Relaxed structures from a DFT study of the Si-terminated fluorite CoSi2(111) / 8.2 C atoms per nm² / Si-terminated fluorite CoSi2(111) junction

They can include metastable forms and reference structures, such as a clean host or a free molecule. Learned potentials proposed many of the starting structures, and made any amorphous part.

The stack (C5Co39Si78), relaxed in r2SCAN under constraints:
122
Lattice="6.5102 0 0 -3.2551 9.3966 0 0 0 37" pbc="T T F"
Si 2.17 0 6.5
Si 5.425 1.879 6.5
Si 2.17 3.759 6.5
Si -1.085 5.638 6.5
Si 2.17 7.517 6.5
Co 0 0 7.267
Co 3.255 1.879 7.267
Co 0 3.759 7.267
Co 3.255 5.638 7.267
Co 0 7.517 7.267
Si 4.34 0 8.034
Si 1.085 1.879 8.034
Si 4.34 3.759 8.034
Si 1.085 5.638 8.034
Si -2.17 7.517 8.034
Si 0 0 9.569
Si 3.255 1.879 9.569
Si 0 3.759 9.569
Si 3.255 5.638 9.569
Si 0 7.517 9.569
Co 4.34 0 10.336
Co 1.085 1.879 10.336
Co 4.34 3.759 10.336
Co 1.085 5.638 10.336
Co -2.17 7.517 10.336
Si 2.17 0 11.103
Si 5.425 1.879 11.103
Si 2.17 3.759 11.103
Si -1.085 5.638 11.103
Si 2.17 7.517 11.103
Si 4.336 0.029 12.641
Si 4.337 3.746 12.633
Si 1.087 5.629 12.628
Si -2.165 7.53 12.623
Si 1.101 1.894 12.657
Co 5.425 1.904 13.447
Co -1.079 5.636 13.367
Co 2.171 7.538 13.372
Co -1.089 9.376 13.431
Co 2.189 3.789 13.503
Si 3.262 5.681 14.061
Si 6.505 0.011 14.165
Si 3.251 1.857 14.191
Si -0.016 3.766 14.204
Si 0.013 7.495 14.156
Si -1.181 5.623 15.576
Si 2.183 7.52 15.627
Si -1.087 9.232 15.717
Si 5.374 1.879 15.751
Si 2.01 3.591 15.772
C 3.447 6.017 16.085
Co 3.184 1.711 16.488
Co 0.077 7.252 16.493
Co 3.231 9.355 16.484
Co -0.163 3.933 16.585
C 2.906 4.879 16.891
Si -2.169 7.472 17.171
Si 1.031 9.263 17.249
Si 0.983 1.868 17.274
Si 4.238 3.564 17.374
C 0.67 5.752 17.661
C 2.071 5.528 17.931
Si 3.067 1.673 18.803
Si -0.179 7.245 18.794
Si 3.092 9.212 18.784
Si -0.232 3.548 18.873
C 2.692 6.102 19.045
Co -2.364 7.159 19.443
Co 0.894 9.148 19.545
Co 0.869 1.665 19.574
Co 0.978 5.323 19.626
Co 4.135 3.528 19.669
Si -1.3 9.146 20.31
Si 5.206 1.653 20.357
Si -1.213 5.378 20.397
Si 1.974 7.346 20.385
Si 1.981 3.448 20.462
Si 0.868 1.647 21.9
Si 0.891 5.4 21.927
Si -2.363 7.291 21.851
Si 0.866 9.19 21.892
Si 4.114 3.552 21.95
Co 5.206 1.662 22.648
Co 1.977 7.293 22.627
Co -1.302 9.157 22.621
Co 1.943 3.519 22.718
Co -1.285 5.436 22.669
Si 3.038 1.631 23.433
Si -0.226 3.534 23.436
Si 3.051 5.415 23.434
Si -0.194 7.305 23.429
Si 3.04 9.174 23.426
Si 5.218 1.661 24.968
Si 1.963 3.541 24.968
Si -1.292 5.42 24.968
Si 1.963 7.299 24.968
Si -1.292 9.179 24.968
Co 3.048 1.661 25.735
Co -0.207 3.541 25.735
Co 3.048 5.42 25.735
Co -0.207 7.299 25.735
Co 3.048 9.179 25.735
Si 0.878 1.661 26.502
Si 4.133 3.541 26.502
Si 0.878 5.42 26.502
Si -2.378 7.299 26.502
Si 0.878 9.179 26.502
Si 3.048 1.661 28.036
Si -0.207 3.541 28.036
Si 3.048 5.42 28.036
Si -0.207 7.299 28.036
Si 3.048 9.179 28.036
Co 0.878 1.661 28.804
Co 4.133 3.541 28.804
Co 0.878 5.42 28.804
Co -2.378 7.299 28.804
Co 0.878 9.179 28.804
Si 5.218 1.661 29.571
Si 1.963 3.541 29.571
Si -1.292 5.42 29.571
Si 1.963 7.299 29.571
Si -1.292 9.179 29.571

The stack (C5Co39Si78), relaxed in r2SCAN under constraints:
122
Lattice="6.5102 0 0 -3.2551 9.3966 0 0 0 37" pbc="T T F"
Si 2.17 0 6.5
Si 5.425 1.879 6.5
Si 2.17 3.759 6.5
Si -1.085 5.638 6.5
Si 2.17 7.517 6.5
Co 0 0 7.267
Co 3.255 1.879 7.267
Co 0 3.759 7.267
Co 3.255 5.638 7.267
Co 0 7.517 7.267
Si 4.34 0 8.034
Si 1.085 1.879 8.034
Si 4.34 3.759 8.034
Si 1.085 5.638 8.034
Si -2.17 7.517 8.034
Si 0 0 9.569
Si 3.255 1.879 9.569
Si 0 3.759 9.569
Si 3.255 5.638 9.569
Si 0 7.517 9.569
Co 4.34 0 10.336
Co 1.085 1.879 10.336
Co 4.34 3.759 10.336
Co 1.085 5.638 10.336
Co -2.17 7.517 10.336
Si 2.17 0 11.103
Si 5.425 1.879 11.103
Si 2.17 3.759 11.103
Si -1.085 5.638 11.103
Si 2.17 7.517 11.103
Si 4.347 0.019 12.632
Si 1.095 1.867 12.629
Si 4.357 3.746 12.635
Si 1.04 5.64 12.639
Si -2.173 7.532 12.638
Co 2.185 0.005 13.422
Co 5.452 1.875 13.435
Co 2.163 3.753 13.369
Co 2.139 7.531 13.396
Co -1.137 5.64 13.497
Si 3.289 1.901 14.145
Si 3.188 5.642 14.078
Si 0.017 3.747 14.17
Si -0.016 7.535 14.191
Si -3.221 9.384 14.172
Si 2.216 3.754 15.623
Si 2.137 7.526 15.643
Si 2.337 0.106 15.701
Si 5.588 1.814 15.725
Si -0.874 5.649 15.737
C 2.813 5.648 16.093
Co 3.407 2.029 16.48
Co 0.142 3.69 16.477
Co -3.083 9.209 16.509
Co 0.074 7.603 16.553
C 4.081 5.583 16.883
Si 1.126 5.628 17.205
Si 4.45 0.092 17.274
Si 1.233 1.857 17.268
Si 4.562 3.763 17.364
C -2.372 7.966 17.686
C 3.913 6.596 17.947
Si 0.252 0.064 18.843
Si 3.48 1.966 18.821
Si 0.228 3.804 18.799
Si 0.36 7.592 18.84
C 3.244 6.252 19.146
Co 1.531 5.646 19.477
Co 4.633 0.088 19.585
Co 1.298 1.905 19.572
Co 4.551 3.9 19.643
Co -1.783 7.494 19.564
Si 2.453 0.05 20.362
Si 5.636 2.013 20.373
Si 2.408 3.721 20.407
Si -0.662 5.663 20.393
Si 2.454 7.614 20.395
Si 4.615 0.087 21.917
Si 1.347 1.932 21.906
Si 4.609 3.85 21.938
Si 1.396 5.7 21.892
Si -1.849 7.579 21.896
Co 2.479 7.581 22.628
Co 2.449 0.062 22.656
Co 5.693 1.962 22.657
Co 2.436 3.823 22.673
Co -0.762 5.714 22.667
Si 0.275 0.074 23.428
Si 3.526 1.944 23.436
Si 0.281 3.82 23.444
Si 3.56 5.703 23.43
Si 0.308 7.594 23.433
Si 2.459 0.074 24.968
Si 5.714 1.954 24.968
Si 2.459 3.833 24.968
Si -0.796 5.712 24.968
Si 2.459 7.592 24.968
Co 0.289 0.074 25.735
Co 3.544 1.954 25.735
Co 0.289 3.833 25.735
Co 3.544 5.712 25.735
Co 0.289 7.592 25.735
Si 4.629 0.074 26.502
Si 1.374 1.954 26.502
Si 4.629 3.833 26.502
Si 1.374 5.712 26.502
Si -1.881 7.592 26.502
Si 0.289 0.074 28.037
Si 3.544 1.954 28.037
Si 0.289 3.833 28.037
Si 3.544 5.712 28.037
Si 0.289 7.592 28.037
Co 4.629 0.074 28.804
Co 1.374 1.954 28.804
Co 4.629 3.833 28.804
Co 1.374 5.712 28.804
Co -1.881 7.592 28.804
Si 2.459 0.074 29.571
Si 5.714 1.954 29.571
Si 2.459 3.833 29.571
Si -0.796 5.712 29.571
Si 2.459 7.592 29.571

The stack (C5Co39Si78), relaxed in r2SCAN under constraints:
122
Lattice="6.5102 0 0 -3.2551 9.3966 0 0 0 37" pbc="T T F"
Si 2.17 0 6.5
Si 5.425 1.879 6.5
Si 2.17 3.759 6.5
Si -1.085 5.638 6.5
Si 2.17 7.517 6.5
Co 0 0 7.267
Co 3.255 1.879 7.267
Co 0 3.759 7.267
Co 3.255 5.638 7.267
Co 0 7.517 7.267
Si 4.34 0 8.034
Si 1.085 1.879 8.034
Si 4.34 3.759 8.034
Si 1.085 5.638 8.034
Si -2.17 7.517 8.034
Si 0 0 9.569
Si 3.255 1.879 9.569
Si 0 3.759 9.569
Si 3.255 5.638 9.569
Si 0 7.517 9.569
Co 4.34 0 10.336
Co 1.085 1.879 10.336
Co 4.34 3.759 10.336
Co 1.085 5.638 10.336
Co -2.17 7.517 10.336
Si 2.17 0 11.103
Si 5.425 1.879 11.103
Si 2.17 3.759 11.103
Si -1.085 5.638 11.103
Si 2.17 7.517 11.103
Si 4.336 0.027 12.641
Si 4.347 3.753 12.634
Si 1.1 5.632 12.63
Si -2.159 7.529 12.624
Si 1.106 1.895 12.657
Co 5.425 1.9 13.44
Co -1.059 5.647 13.37
Co 2.175 7.538 13.371
Co -1.087 9.379 13.434
Co 2.202 3.793 13.495
Si 3.287 5.683 14.062
Si -0.002 0.008 14.168
Si 3.248 1.86 14.199
Si -0.007 3.764 14.173
Si 0.016 7.5 14.17
Si -1.122 5.601 15.614
Si 2.194 7.52 15.619
Si 5.346 1.821 15.737
Si -1.091 9.253 15.726
Si 1.981 3.579 15.762
C 3.448 6.015 16.059
Co 3.175 1.73 16.506
Co -0.236 3.73 16.516
Co 0.11 7.288 16.522
Co 3.23 9.333 16.49
C 2.866 4.899 16.862
Si -2.153 7.469 17.179
Si 0.979 1.836 17.29
Si 1.039 9.32 17.273
Si 4.19 3.595 17.371
C 0.946 6.197 17.75
C 2.172 5.569 17.991
Si 3.075 1.769 18.829
Si 3.109 9.227 18.795
Si -0.284 3.571 18.864
Si -0.155 7.393 18.857
C 2.866 5.732 19.253
Co -2.339 7.22 19.462
Co 0.878 1.713 19.593
Co 4.031 3.789 19.648
Co 0.907 5.389 19.574
Co 0.929 9.242 19.582
Si -1.285 9.215 20.338
Si 5.192 1.784 20.361
Si -1.194 5.472 20.416
Si 2.046 7.331 20.373
Si 1.938 3.546 20.454
Si 0.885 1.7 21.915
Si 4.133 3.613 21.942
Si 0.901 5.459 21.918
Si -2.339 7.352 21.87
Si 0.9 9.243 21.903
Co 1.997 7.344 22.627
Co -1.278 9.213 22.637
Co 5.223 1.728 22.654
Co 1.965 3.583 22.701
Co -1.264 5.488 22.673
Si 3.056 1.695 23.434
Si -0.203 3.594 23.44
Si 3.072 5.473 23.438
Si -0.17 7.362 23.432
Si 3.056 9.233 23.427
Si 5.24 1.72 24.969
Si 1.985 3.6 24.969
Si -1.27 5.479 24.969
Si 1.985 7.358 24.969
Si -1.27 9.238 24.969
Co 3.07 1.72 25.736
Co -0.185 3.6 25.736
Co 3.07 5.479 25.736
Co -0.185 7.358 25.736
Co 3.07 9.238 25.736
Si 0.9 1.72 26.504
Si 4.155 3.6 26.504
Si 0.9 5.479 26.504
Si -2.355 7.358 26.504
Si 0.9 9.238 26.504
Si 3.07 1.72 28.038
Si -0.185 3.6 28.038
Si 3.07 5.479 28.038
Si -0.185 7.358 28.038
Si 3.07 9.238 28.038
Co 0.9 1.72 28.805
Co 4.155 3.6 28.805
Co 0.9 5.479 28.805
Co -2.355 7.358 28.805
Co 0.9 9.238 28.805
Si 5.24 1.72 29.573
Si 1.985 3.6 29.573
Si -1.27 5.479 29.573
Si 1.985 7.358 29.573
Si -1.27 9.238 29.573

The stack (C5Co39Si78), relaxed in r2SCAN under constraints:
122
Lattice="6.5102 0 0 -3.2551 9.3966 0 0 0 37" pbc="T T F"
Si 2.17 0 6.5
Si 5.425 1.879 6.5
Si 2.17 3.759 6.5
Si -1.085 5.638 6.5
Si 2.17 7.517 6.5
Co 0 0 7.267
Co 3.255 1.879 7.267
Co 0 3.759 7.267
Co 3.255 5.638 7.267
Co 0 7.517 7.267
Si 4.34 0 8.034
Si 1.085 1.879 8.034
Si 4.34 3.759 8.034
Si 1.085 5.638 8.034
Si -2.17 7.517 8.034
Si 0 0 9.569
Si 3.255 1.879 9.569
Si 0 3.759 9.569
Si 3.255 5.638 9.569
Si 0 7.517 9.569
Co 4.34 0 10.336
Co 1.085 1.879 10.336
Co 4.34 3.759 10.336
Co 1.085 5.638 10.336
Co -2.17 7.517 10.336
Si 2.17 0 11.103
Si 5.425 1.879 11.103
Si 2.17 3.759 11.103
Si -1.085 5.638 11.103
Si 2.17 7.517 11.103
Si 1.084 1.895 12.638
Si 4.339 3.757 12.637
Si 1.094 5.637 12.625
Si -2.172 7.518 12.637
Si 1.085 9.381 12.637
Co 2.153 0.001 13.423
Co 5.408 1.876 13.423
Co 2.179 3.795 13.443
Co -1.066 5.637 13.371
Co 2.179 7.478 13.442
Si 6.497 0.015 14.152
Si 3.242 1.861 14.153
Si -0.03 3.741 14.158
Si 3.298 5.637 14.244
Si -0.029 7.532 14.158
Si 2.055 3.649 15.634
Si -0.905 5.637 15.615
Si 2.058 7.619 15.633
Si 5.385 1.905 15.732
Si -1.125 9.366 15.732
C 3.74 5.638 16.169
Co 3.192 1.972 16.479
Co 0.036 3.79 16.528
Co 0.039 7.48 16.528
Co 3.192 9.298 16.477
Si 4.219 3.95 17.095
Si -2.289 7.322 17.096
Si 4.21 0.077 17.235
Si 0.953 1.796 17.235
C 1.145 4.896 17.751
C 1.145 6.371 17.752
C 2.336 4.891 18.706
C 2.336 6.373 18.707
Si 6.164 0.05 18.781
Si 2.908 1.813 18.783
Si -0.401 3.735 18.79
Si -0.399 7.528 18.79
Co 3.878 3.807 19.35
Co 3.88 7.455 19.352
Co 0.715 1.886 19.537
Co 0.716 9.376 19.538
Co 0.667 5.631 19.604
Si -1.497 5.631 20.243
Si 5.025 1.919 20.26
Si 1.794 3.706 20.336
Si 1.795 7.556 20.336
Si -1.486 9.344 20.26
Si 3.949 0.003 21.841
Si 0.694 1.858 21.84
Si 3.948 3.757 21.758
Si -2.562 7.502 21.758
Si 0.692 5.629 21.863
Co 5.027 1.892 22.556
Co 1.795 3.746 22.583
Co -1.49 5.628 22.552
Co 1.794 7.511 22.584
Co -1.483 9.366 22.556
Si 6.113 0.004 23.342
Si 2.858 1.855 23.342
Si -0.392 3.757 23.339
Si 2.867 5.628 23.341
Si -0.393 7.5 23.339
Si 5.026 1.87 24.876
Si 1.771 3.75 24.876
Si -1.484 5.629 24.876
Si 1.771 7.508 24.876
Si -1.484 9.388 24.876
Co 2.856 1.87 25.644
Co -0.399 3.75 25.644
Co 2.856 5.629 25.644
Co -0.399 7.508 25.644
Co 2.856 9.388 25.644
Si 0.686 1.87 26.411
Si 3.941 3.75 26.411
Si 0.686 5.629 26.411
Si -2.569 7.508 26.411
Si 0.686 9.388 26.411
Si 2.856 1.87 27.945
Si -0.399 3.75 27.945
Si 2.856 5.629 27.945
Si -0.399 7.508 27.945
Si 2.856 9.388 27.945
Co 0.686 1.87 28.713
Co 3.941 3.75 28.713
Co 0.686 5.629 28.713
Co -2.569 7.508 28.713
Co 0.686 9.388 28.713
Si 5.026 1.87 29.48
Si 1.771 3.75 29.48
Si -1.484 5.629 29.48
Si 1.771 7.508 29.48
Si -1.484 9.388 29.48

The stack (C5Co39Si78), relaxed in r2SCAN under constraints:
122
Lattice="6.5102 0 0 -3.2551 9.3966 0 0 0 37" pbc="T T F"
Si 2.17 0 6.5
Si 5.425 1.879 6.5
Si 2.17 3.759 6.5
Si -1.085 5.638 6.5
Si 2.17 7.517 6.5
Co 0 0 7.267
Co 3.255 1.879 7.267
Co 0 3.759 7.267
Co 3.255 5.638 7.267
Co 0 7.517 7.267
Si 4.34 0 8.034
Si 1.085 1.879 8.034
Si 4.34 3.759 8.034
Si 1.085 5.638 8.034
Si -2.17 7.517 8.034
Si 0 0 9.569
Si 3.255 1.879 9.569
Si 0 3.759 9.569
Si 3.255 5.638 9.569
Si 0 7.517 9.569
Co 4.34 0 10.336
Co 1.085 1.879 10.336
Co 4.34 3.759 10.336
Co 1.085 5.638 10.336
Co -2.17 7.517 10.336
Si 2.17 0 11.103
Si 5.425 1.879 11.103
Si 2.17 3.759 11.103
Si -1.085 5.638 11.103
Si 2.17 7.517 11.103
Si 4.329 0.051 12.614
Si 1.104 1.905 12.625
Si 4.337 3.741 12.617
Si 1.082 5.63 12.636
Si -2.183 7.5 12.632
Co 2.142 7.561 13.342
Co 2.153 0.005 13.411
Co 5.449 1.905 13.456
Co 2.202 3.772 13.495
Co -1.115 5.588 13.474
Si 0 0.009 14.136
Si -0.044 7.511 14.064
Si 3.279 1.836 14.17
Si 0.048 3.737 14.197
Si 3.207 5.684 14.237
Si 1.964 7.746 15.527
Si 5.494 1.893 15.718
Si 2.232 3.607 15.688
Si -0.915 5.519 15.666
Si -1.117 9.391 15.672
C 2.852 6.22 16.136
Co -0.164 7.462 16.376
Co 6.479 0.001 16.546
Co 3.354 1.912 16.569
Co 0.228 3.871 16.715
Si -2.328 7.332 16.986
Si 1.138 1.801 17.152
Si 4.458 3.805 17.183
C 1.981 5.641 17.183
C 0.54 5.771 17.216
Si 0.993 9.266 17.157
C 2.498 5.41 18.546
Si -0.334 6.839 18.637
C 3.773 4.791 18.652
Si 2.908 8.641 18.717
Si 2.945 1.173 18.785
Si -0.304 2.991 18.811
Co 3.988 6.714 19.216
Co 0.742 1.089 19.297
Co 0.741 4.879 19.287
Co 4.01 2.994 19.403
Co 0.748 8.644 19.37
Si 1.815 6.752 20.108
Si -1.441 8.612 20.139
Si 5.091 1.123 20.188
Si 1.834 3.017 20.183
Si -1.402 4.904 20.154
Si 0.753 4.88 21.648
Si 3.992 6.754 21.628
Si 0.748 1.125 21.66
Si 4 3.003 21.697
Si 0.742 8.649 21.691
Co 5.094 1.131 22.436
Co 1.82 3 22.428
Co -1.429 4.893 22.397
Co 1.83 6.748 22.382
Co -1.44 8.63 22.402
Si 2.91 1.113 23.195
Si -0.346 3.018 23.201
Si 2.912 4.882 23.196
Si -0.34 6.761 23.191
Si 2.908 8.629 23.195
Si 5.083 1.123 24.726
Si 1.828 3.003 24.726
Si -1.427 4.882 24.726
Si 1.828 6.761 24.726
Si -1.427 8.641 24.726
Co 2.913 1.123 25.493
Co -0.342 3.003 25.493
Co 2.913 4.882 25.493
Co -0.342 6.761 25.493
Co 2.913 8.641 25.493
Si 0.743 1.123 26.26
Si 3.998 3.003 26.26
Si 0.743 4.882 26.26
Si 3.998 6.761 26.26
Si 0.743 8.641 26.26
Si 2.913 1.123 27.795
Si -0.342 3.003 27.795
Si 2.913 4.882 27.795
Si -0.342 6.761 27.795
Si 2.913 8.641 27.795
Co 0.743 1.123 28.562
Co 3.998 3.003 28.562
Co 0.743 4.882 28.562
Co 3.998 6.761 28.562
Co 0.743 8.641 28.562
Si 5.083 1.123 29.329
Si 1.828 3.003 29.329
Si -1.427 4.882 29.329
Si 1.828 6.761 29.329
Si -1.427 8.641 29.329

The stack (C5Co39Si78), relaxed in r2SCAN under constraints:
122
Lattice="6.5102 0 0 -3.2551 9.3966 0 0 0 37" pbc="T T F"
Si 2.17 0 6.5
Si 5.425 1.879 6.5
Si 2.17 3.759 6.5
Si -1.085 5.638 6.5
Si 2.17 7.517 6.5
Co 0 0 7.267
Co 3.255 1.879 7.267
Co 0 3.759 7.267
Co 3.255 5.638 7.267
Co 0 7.517 7.267
Si 4.34 0 8.034
Si 1.085 1.879 8.034
Si 4.34 3.759 8.034
Si 1.085 5.638 8.034
Si -2.17 7.517 8.034
Si 0 0 9.569
Si 3.255 1.879 9.569
Si 0 3.759 9.569
Si 3.255 5.638 9.569
Si 0 7.517 9.569
Co 4.34 0 10.336
Co 1.085 1.879 10.336
Co 4.34 3.759 10.336
Co 1.085 5.638 10.336
Co -2.17 7.517 10.336
Si 2.17 0 11.103
Si 5.425 1.879 11.103
Si 2.17 3.759 11.103
Si -1.085 5.638 11.103
Si 2.17 7.517 11.103
Si 4.34 0.025 12.63
Si 1.104 1.866 12.635
Si 4.356 3.749 12.63
Si 1.052 5.639 12.633
Si -2.179 7.535 12.642
Co 5.446 1.883 13.417
Co 2.179 3.76 13.384
Co 2.123 7.536 13.406
Co -1.07 9.391 13.442
Co -1.127 5.636 13.462
Si 3.188 5.659 14.084
Si 3.291 1.889 14.159
Si 0.033 3.725 14.161
Si -0.027 7.53 14.215
Si -3.242 9.393 14.159
Si 2.239 3.787 15.634
Si -0.811 5.577 15.649
Si 2.271 0.073 15.736
Si 5.538 1.871 15.717
Si 2.12 7.549 15.674
C 2.84 5.73 16.132
Co 3.37 2.029 16.503
Co 0.177 3.715 16.499
Co -3.188 9.323 16.467
Co -0.019 7.527 16.626
C 4.163 5.584 16.788
Si 1.198 5.613 17.224
Si 4.419 0.042 17.258
Si 1.186 1.839 17.261
Si 4.555 3.787 17.346
C -2.168 8.047 17.359
C -1.781 6.761 17.465
Si 3.482 1.837 18.819
Si 0.24 3.689 18.803
Si -3.034 9.334 18.776
Si 0.387 7.412 18.861
C 3.292 5.009 19.364
Co -1.872 7.366 19.388
Co 1.629 5.546 19.479
Co 1.304 1.774 19.557
Co 4.56 3.817 19.631
Co 1.321 9.342 19.563
Si -0.682 5.597 20.326
Si -0.86 9.283 20.31
Si 5.646 1.831 20.35
Si 2.385 3.558 20.428
Si 2.473 7.521 20.353
Si -1.905 7.391 21.797
Si 1.315 1.736 21.9
Si 4.597 3.637 21.945
Si 1.372 5.523 21.888
Si 1.336 9.296 21.882
Co 5.669 1.767 22.643
Co -0.802 5.534 22.597
Co 2.442 7.403 22.609
Co -0.84 9.253 22.598
Co 2.414 3.627 22.654
Si 3.492 1.739 23.406
Si 0.25 3.645 23.412
Si 3.53 5.524 23.396
Si 0.271 7.408 23.401
Si -3.001 9.277 23.403
Si 5.682 1.764 24.935
Si 2.427 3.644 24.935
Si -0.828 5.523 24.935
Si 2.427 7.402 24.935
Si -0.828 9.282 24.935
Co 3.512 1.764 25.702
Co 0.257 3.644 25.702
Co 3.512 5.523 25.702
Co 0.257 7.402 25.702
Co -2.998 9.282 25.702
Si 1.342 1.764 26.47
Si 4.597 3.644 26.47
Si 1.342 5.523 26.47
Si -1.913 7.402 26.47
Si 1.342 9.282 26.47
Si 3.512 1.764 28.004
Si 0.257 3.644 28.004
Si 3.512 5.523 28.004
Si 0.257 7.402 28.004
Si -2.998 9.282 28.004
Co 1.342 1.764 28.771
Co 4.597 3.644 28.771
Co 1.342 5.523 28.771
Co -1.913 7.402 28.771
Co 1.342 9.282 28.771
Si 5.682 1.764 29.538
Si 2.427 3.644 29.538
Si -0.828 5.523 29.538
Si 2.427 7.402 29.538
Si -0.828 9.282 29.538

The stack (C5Co39Si78), relaxed in r2SCAN under constraints:
122
Lattice="6.5102 0 0 -3.2551 9.3966 0 0 0 37" pbc="T T F"
Si 2.17 0 6.5
Si 5.425 1.879 6.5
Si 2.17 3.759 6.5
Si -1.085 5.638 6.5
Si 2.17 7.517 6.5
Co 0 0 7.267
Co 3.255 1.879 7.267
Co 0 3.759 7.267
Co 3.255 5.638 7.267
Co 0 7.517 7.267
Si 4.34 0 8.034
Si 1.085 1.879 8.034
Si 4.34 3.759 8.034
Si 1.085 5.638 8.034
Si -2.17 7.517 8.034
Si 0 0 9.569
Si 3.255 1.879 9.569
Si 0 3.759 9.569
Si 3.255 5.638 9.569
Si 0 7.517 9.569
Co 4.34 0 10.336
Co 1.085 1.879 10.336
Co 4.34 3.759 10.336
Co 1.085 5.638 10.336
Co -2.17 7.517 10.336
Si 2.17 0 11.103
Si 5.425 1.879 11.103
Si 2.17 3.759 11.103
Si -1.085 5.638 11.103
Si 2.17 7.517 11.103
Si 4.337 0.023 12.64
Si 1.079 1.885 12.638
Si 4.318 3.753 12.637
Si 1.09 5.648 12.624
Si -2.159 7.51 12.632
Co 2.151 0.006 13.421
Co 5.433 1.898 13.441
Co 2.133 3.767 13.44
Co -1.069 5.614 13.405
Co 2.175 7.529 13.386
Si 3.259 5.645 14.121
Si 0 7.521 14.123
Si 6.497 0.009 14.189
Si 3.245 1.885 14.15
Si -0.011 3.755 14.233
Si 2.17 7.524 15.631
Si 2.131 0.016 15.698
Si 5.457 1.897 15.717
Si 2.123 3.774 15.712
Si -1.053 5.618 15.655
Co 3.28 5.661 16.426
Co -0.012 7.501 16.434
Co 3.241 1.906 16.464
Co 3.194 9.39 16.552
Co -0.014 3.797 16.801
Si 4.266 0.005 17.038
Si 4.276 3.776 17.039
Si 1.166 5.674 17.128
Si -2.159 7.513 17.077
Si 1.108 1.879 17.206
C -2.982 8.721 18.504
C 0.375 4.41 18.576
Si 3.941 1.903 18.677
Si 3.791 5.648 18.674
Si 0.521 7.486 18.664
C 1.217 0.113 19.146
C 1.196 1.542 19.125
Co 5.164 3.848 19.151
Co 1.703 9.32 19.207
Co 1.63 5.53 19.394
Co -1.605 7.642 19.443
C 2.392 2.056 19.849
Si -0.469 1.894 20.056
Si 2.676 7.448 20.132
Si 2.948 3.845 20.2
Si -0.501 5.715 20.167
Si 3 0.027 20.262
Si 5.153 0.033 21.635
Si 5.141 3.776 21.62
Si 1.832 5.63 21.734
Si 1.974 1.924 21.797
Si -1.401 7.533 21.773
Co -0.238 1.909 22.317
Co -0.325 5.634 22.42
Co 2.928 7.556 22.387
Co 2.993 0.002 22.451
Co 3.024 3.819 22.456
Si 0.787 0.023 23.214
Si 4.103 1.905 23.211
Si 0.802 3.781 23.213
Si 4.035 5.701 23.236
Si 0.786 7.514 23.226
Si 2.966 0.027 24.742
Si -0.289 1.906 24.742
Si 2.966 3.786 24.742
Si -0.289 5.665 24.742
Si 2.966 7.544 24.742
Co 0.796 0.027 25.509
Co 4.051 1.906 25.509
Co 0.796 3.786 25.509
Co 4.051 5.665 25.509
Co 0.796 7.544 25.509
Si 5.136 0.027 26.276
Si 1.881 1.906 26.276
Si 5.136 3.786 26.276
Si 1.881 5.665 26.276
Si -1.374 7.544 26.276
Si 0.796 0.027 27.811
Si 4.051 1.906 27.811
Si 0.796 3.786 27.811
Si 4.051 5.665 27.811
Si 0.796 7.544 27.811
Co 5.136 0.027 28.578
Co 1.881 1.906 28.578
Co 5.136 3.786 28.578
Co 1.881 5.665 28.578
Co -1.374 7.544 28.578
Si 2.966 0.027 29.345
Si -0.289 1.906 29.345
Si 2.966 3.786 29.345
Si -0.289 5.665 29.345
Si 2.966 7.544 29.345
